Relaxed structures: CsAuCdSe2

One point defect at a time was put into CsAuCdSe2: Cd vacancy; Au vacancy; Cd-on-Au antisite. The perfect cell has 30 atoms. Its lattice was held, and the atoms relaxed.

A neutral Cd vacancy in CsAuCdSe2 (C2/m), 30-atom cell, spin-polarized, relaxed in r2SCAN:
{"group": "C2", "cell": {"a": 14.575, "b": 14.4, "c": 9.352, "beta": 105.99}, "sites": [["Au", "4c", 0.0846, 0.5837, 0.672], ["Au", "4c", 0.0853, 0.0886, 0.6736], ["Au", "4c", 0.2457, 0.0774, 0.9876], ["Cd", "2a", 0, 0.5819, 0], ["Cd", "4c", 0.1547, 0.0833, 0.3019], ["Cd", "4c", 0.1709, 0.5843, 0.3455], ["Cs", "4c", 0.0089, 0.8378, 0.7474], ["Cs", "4c", 0.1608, 0.3345, 0.5896], ["Cs", "4c", 0.172, 0.33, 0.0731], ["Se", "4c", 0.0056, 0.1966, 0.2247], ["Se", "4c", 0.0161, 0.4743, 0.2424], ["Se", "4c", 0.1563, 0.6897, 0.1005], ["Se", "4c", 0.1574, 0.9652, 0.0874], ["Se", "4c", 0.171, 0.98, 0.5568], ["Se", "4c", 0.186, 0.692, 0.5863]]}

A neutral Cd vacancy in CsAuCdSe2 (C2/m), 30-atom cell, spin-polarized, relaxed in PBEsol:
{"group": "C2", "cell": {"a": 14.452, "b": 14.03, "c": 9.229, "beta": 106.79}, "sites": [["Au", "4c", 0.0864, 0.5829, 0.6758], ["Au", "4c", 0.088, 0.0892, 0.6833], ["Au", "4c", 0.2431, 0.0774, 0.985], ["Cd", "2a", 0, 0.5823, 0], ["Cd", "4c", 0.1514, 0.0832, 0.2995], ["Cd", "4c", 0.171, 0.584, 0.3468], ["Cs", "4c", 0.0072, 0.8366, 0.7468], ["Cs", "4c", 0.1615, 0.3337, 0.5884], ["Cs", "4c", 0.1727, 0.3318, 0.0751], ["Se", "4c", 0.0041, 0.2009, 0.2186], ["Se", "4c", 0.0159, 0.4712, 0.2424], ["Se", "4c", 0.1551, 0.962, 0.0851], ["Se", "4c", 0.1572, 0.6919, 0.1004], ["Se", "4c", 0.1691, 0.979, 0.557], ["Se", "4c", 0.1871, 0.6935, 0.589]]}

A neutral Au vacancy in CsAuCdSe2 (C2/m), 30-atom cell, spin-polarized, relaxed in r2SCAN:
{"group": "P-1", "cell": {"a": 9.352, "b": 10.244, "c": 10.244, "alpha": 89.3, "beta": 78.7, "gamma": 78.7}, "sites": [["Au", "1d", 0.5, 0, 0], ["Au", "2i", 0.1585, 0.6713, 0.6721], ["Au", "2i", 0.1663, 0.1679, 0.1683], ["Cd", "2i", 0.1688, 0.9178, 0.9176], ["Cd", "2i", 0.1746, 0.4154, 0.4259], ["Cd", "2i", 0.4989, 0.7473, 0.7382], ["Cs", "2i", 0.0916, 0.3407, 0.838], ["Cs", "2i", 0.2466, 0.9944, 0.4923], ["Cs", "2i", 0.4272, 0.6694, 0.1824], ["Se", "2i", 0.0706, 0.9621, 0.1816], ["Se", "2i", 0.072, 0.6806, 0.463], ["Se", "2i", 0.2622, 0.6529, 0.873], ["Se", "2i", 0.2631, 0.3723, 0.1553], ["Se", "2i", 0.4064, 0.0136, 0.7942], ["Se", "2i", 0.4072, 0.296, 0.5188]]}

A neutral Au vacancy in CsAuCdSe2 (C2/m), 30-atom cell, spin-polarized, relaxed in PBEsol:
{"group": "P-1", "cell": {"a": 9.229, "b": 10.071, "c": 10.071, "alpha": 88.3, "beta": 78.04, "gamma": 78.04}, "sites": [["Au", "1d", 0.5, 0, 0], ["Au", "2i", 0.1498, 0.6753, 0.6762], ["Au", "2i", 0.168, 0.1686, 0.1686], ["Cd", "2i", 0.1689, 0.9184, 0.9176], ["Cd", "2i", 0.1765, 0.4169, 0.4278], ["Cd", "2i", 0.4964, 0.7472, 0.7371], ["Cs", "2i", 0.0905, 0.3393, 0.8372], ["Cs", "2i", 0.2475, 0.9957, 0.4932], ["Cs", "2i", 0.4268, 0.6692, 0.1821], ["Se", "2i", 0.07, 0.6848, 0.4616], ["Se", "2i", 0.0718, 0.9606, 0.1849], ["Se", "2i", 0.2595, 0.6498, 0.8764], ["Se", "2i", 0.2652, 0.3753, 0.1536], ["Se", "2i", 0.4068, 0.017, 0.7915], ["Se", "2i", 0.4086, 0.2919, 0.5236]]}

A neutral Cd-on-Au antisite in CsAuCdSe2 (C2/m), 30-atom cell, relaxed in r2SCAN:
30
Lattice="6.7669 0 -6.4549 -3.3833 -7.1998 -6.4548 -3.3833 7.1998 -6.4548" pbc="T T T"
Cd -0.756 -0.337 -15.828
Se 0.009 1.727 -14.28
Cd 1.678 0.046 -13.008
Cd -1.672 0.045 -12.864
Cd -5.074 0.062 -12.81
Se 0.033 -1.574 -11.559
Se 3.385 1.589 -11.567
Se 3.41 5.62 -11.569
Se 0.049 -5.658 -11.537
Se -3.35 1.654 -11.498
Cs -3.38 -3.598 -11.165
Cs 3.424 -3.535 -11.17
Cs 0.058 3.621 -11.131
Au -3.295 0.027 -9.689
Au 0.049 -0.003 -9.694
Au 3.38 -0.001 -9.722
Cs 0.032 -3.578 -8.222
Cs 3.455 3.394 -8.173
Cs -3.377 3.602 -8.236
Se -3.376 -1.584 -7.871
Se 3.404 -1.604 -7.887
Se 0.026 1.601 -7.856
Se -3.34 -5.566 -7.849
Se -0.094 5.63 -7.764
Cd 5.127 -0.039 -6.554
Cd -1.68 0.011 -6.476
Cd 1.717 -0.013 -6.518
Se 0.031 -1.56 -5.082
Au 0.103 0.036 -3.238
Au 3.217 -0.016 -3.213

A neutral Cd-on-Au antisite in CsAuCdSe2 (C2/m), 30-atom cell, relaxed in PBEsol:
30
Lattice="6.6292 0 -6.4213 -3.3143 -7.0148 -6.4209 -3.3143 7.0148 -6.4209" pbc="T T T"
Cd -0.878 -0.283 -15.775
Se 0 1.685 -14.236
Cd 1.66 0.013 -12.981
Cd -1.628 0.06 -12.751
Cd -4.951 0.06 -12.68
Se 0.011 -5.462 -11.475
Se 0.055 -1.591 -11.503
Se 3.309 1.567 -11.514
Se -3.26 1.688 -11.402
Se 3.341 5.444 -11.436
Cs -3.297 -3.535 -11.125
Cs 3.364 -3.433 -11.129
Cs 0.058 3.525 -11.098
Au 0.088 -0.011 -9.66
Au 3.337 -0.008 -9.669
Au -3.129 0.027 -9.642
Cs 0.037 -3.492 -8.162
Cs -3.295 3.531 -8.158
Cs 3.395 3.313 -8.131
Se -3.277 -1.612 -7.867
Se 0.039 1.611 -7.851
Se -3.268 -5.407 -7.785
Se 3.36 -1.616 -7.848
Se -0.066 5.477 -7.727
Cd -1.643 0.021 -6.481
Cd 1.683 -0.023 -6.515
Cd 5.019 -0.039 -6.476
Se 0.017 -1.547 -5.059
Au 0.052 0.029 -3.212
Au 3.001 0.008 -3.197
